Relaxed structures: P42/mnm NiF2(100) on P41212 TeO2(101)

3 cells of NiF2(100) on 1 of TeO2(101), with [010] along [010]; the film is strained by +3.4% and −2.1% in the plane and −1.0% along its normal. The learned potential PET-MAD placed the film on the substrate, for up to three pairs of terminations. DFT then relaxed up to 6 Å on each side of the interface, with the rest of the substrate held and the rest of the film rigid, and the same atoms of each slab alone.

The interface (48 F, 24 Ni, 40 O and 20 Te atoms), relaxed in r2SCAN+rVV10:
132
Lattice="4.7759 0 0 0 8.9761 0 0 0 51.84" pbc="T T F"
O 3.868 0.232 6.799
Te 4.733 7.467 6.9
O 0.721 5.413 7.042
O 4.028 2.971 7.299
Te 2.676 1.696 7.629
O 3.372 6.709 7.979
O 1.035 8.15 8.387
Te 0.17 4.393 8.523
O 1.564 3.124 8.779
O 3.112 1.051 9.367
O 1.621 5.573 9.671
Te 2.272 7.318 9.661
Te 4.685 1.395 10.81
O 4.13 3.183 11.023
O 0.658 7.744 10.972
O 3.628 5.796 11.53
Te 2.497 4.29 11.832
O 3.543 0.507 12.035
O 1.155 1.86 12.455
Te 0.109 7.053 12.658
O 1.233 5.567 12.945
O 3.044 3.693 13.534
O 1.731 8.14 13.468
Te 2.279 0.957 13.669
Te 4.667 3.952 14.864
O 0.656 1.215 15
O 4.119 5.744 15.065
O 3.62 8.317 15.588
Te 2.497 6.831 15.875
O 3.543 3.049 16.079
O 1.155 4.401 16.498
Te 0.109 0.618 16.702
O 1.233 8.109 16.989
O 1.731 1.705 17.512
O 3.044 6.234 17.577
Te 2.279 3.498 17.712
Te 4.667 6.493 18.908
O 0.656 3.756 19.044
O 4.119 8.285 19.109
O 3.62 1.882 19.632
Te 2.497 0.396 19.919
O 3.543 5.59 20.122
O 1.155 6.942 20.542
Te 0.12 3.18 20.773
O 1.22 1.656 21.065
O 1.75 4.256 21.583
O 3.044 8.7 21.617
Te 2.285 6.058 21.76
Te 4.716 0.156 22.871
O 4.021 1.856 22.998
O 0.715 6.405 23.113
O 4.216 4.198 23.901
Te 2.67 3.134 24.198
O 3.68 8.34 24.31
O 1.255 0.774 24.41
Te 0.355 5.775 24.877
O 1.897 4.713 25.175
O 1.706 7.187 25.606
Te 2.379 8.916 25.643
O 3.06 2.253 25.822
F 4.635 4.263 27.047
F 0.149 0.959 27.2
F 4.454 7.1 27.205
Ni 3.863 2.586 27.695
Ni 3.707 5.589 28.114
Ni 3.81 8.631 28.133
F 2.72 4.032 28.748
F 2.795 1.19 28.796
F 2.726 7.128 28.946
F 0.366 2.626 29.338
F 0.404 5.617 29.425
F 0.414 8.582 29.498
Ni 1.37 4.085 30.238
Ni 1.383 1.159 30.255
Ni 1.379 7.094 30.363
F 2.334 2.625 31.188
F 2.355 5.568 31.183
F 2.347 8.634 31.201
F 4.73 1.128 31.666
F 4.731 4.111 31.664
F 4.719 7.101 31.702
Ni 3.777 2.617 32.584
Ni 3.777 5.609 32.584
Ni 3.777 8.601 32.584
F 2.852 1.122 33.508
F 2.852 4.114 33.508
F 2.852 7.106 33.508
F 0.464 2.62 33.946
F 0.464 5.612 33.946
F 0.464 8.604 33.946
Ni 1.389 1.122 34.87
Ni 1.389 4.114 34.87
Ni 1.389 7.106 34.87
F 2.314 2.616 35.794
F 2.314 5.608 35.794
F 2.314 8.6 35.794
F 4.701 1.119 36.232
F 4.701 4.111 36.232
F 4.701 7.104 36.232
Ni 3.777 2.617 37.157
Ni 3.777 5.609 37.157
Ni 3.777 8.601 37.157
F 2.852 1.122 38.08
F 2.852 4.114 38.08
F 2.852 7.106 38.08
F 0.464 2.62 38.519
F 0.464 5.612 38.519
F 0.464 8.604 38.519
Ni 1.389 1.122 39.443
Ni 1.389 4.114 39.443
Ni 1.389 7.106 39.443
F 2.309 2.617 40.36
F 2.309 5.609 40.36
F 2.309 8.601 40.36
F 4.704 1.125 40.792
F 4.704 4.117 40.792
F 4.704 7.109 40.792
Ni 3.779 2.62 41.702
Ni 3.779 5.612 41.702
Ni 3.779 8.604 41.702
F 2.841 1.124 42.612
F 2.841 4.116 42.612
F 2.841 7.108 42.612
F 0.38 2.619 43.118
F 0.38 5.611 43.118
F 0.38 8.603 43.118
Ni 1.45 1.122 43.987
Ni 1.45 4.114 43.987
Ni 1.45 7.106 43.987
F 2.008 2.617 45
F 2.008 5.609 45
F 2.008 8.601 45

The strained slab of P42/mnm NiF2(100) alone (48 F and 24 Ni atoms), relaxed in r2SCAN+rVV10:
72
Lattice="4.7759 0 0 0 8.9761 0 0 0 32" pbc="T T F"
F 4.517 1.12 7.008
F 4.517 4.112 7.008
F 4.516 7.104 7.008
Ni 3.859 2.616 8.002
Ni 3.858 5.608 8.002
Ni 3.859 8.6 8.003
F 2.851 1.12 8.893
F 2.85 4.112 8.892
F 2.85 7.104 8.892
F 0.507 2.615 9.37
F 0.507 5.607 9.368
F 0.506 8.6 9.369
Ni 1.448 1.119 10.291
Ni 1.447 4.112 10.29
Ni 1.447 7.104 10.29
F 2.382 2.616 11.217
F 2.383 5.608 11.216
F 2.383 8.599 11.216
F 4.771 1.12 11.647
F 4.771 4.112 11.647
F 4.771 7.104 11.646
Ni 3.843 2.616 12.573
Ni 3.843 5.608 12.573
Ni 3.843 8.6 12.573
F 2.918 1.121 13.497
F 2.918 4.113 13.497
F 2.918 7.105 13.497
F 0.53 2.618 13.935
F 0.53 5.61 13.935
F 0.53 8.602 13.935
Ni 1.455 1.121 14.859
Ni 1.455 4.113 14.859
Ni 1.455 7.105 14.859
F 2.381 2.614 15.783
F 2.381 5.606 15.783
F 2.381 8.598 15.783
F 4.768 1.118 16.221
F 4.768 4.11 16.221
F 4.768 7.102 16.221
Ni 3.843 2.616 17.146
Ni 3.843 5.608 17.146
Ni 3.843 8.6 17.146
F 2.918 1.121 18.07
F 2.918 4.113 18.07
F 2.918 7.105 18.07
F 0.53 2.618 18.508
F 0.53 5.61 18.508
F 0.53 8.602 18.508
Ni 1.455 1.121 19.432
Ni 1.455 4.113 19.432
Ni 1.455 7.105 19.432
F 2.375 2.615 20.349
F 2.375 5.608 20.349
F 2.375 8.6 20.349
F 4.771 1.123 20.781
F 4.771 4.115 20.781
F 4.771 7.107 20.781
Ni 3.845 2.619 21.691
Ni 3.845 5.611 21.691
Ni 3.845 8.603 21.691
F 2.907 1.123 22.601
F 2.907 4.115 22.601
F 2.907 7.107 22.601
F 0.446 2.617 23.107
F 0.446 5.609 23.107
F 0.446 8.601 23.107
Ni 1.516 1.12 23.976
Ni 1.516 4.112 23.976
Ni 1.516 7.104 23.976
F 2.074 2.616 24.989
F 2.074 5.608 24.989
F 2.074 8.6 24.989
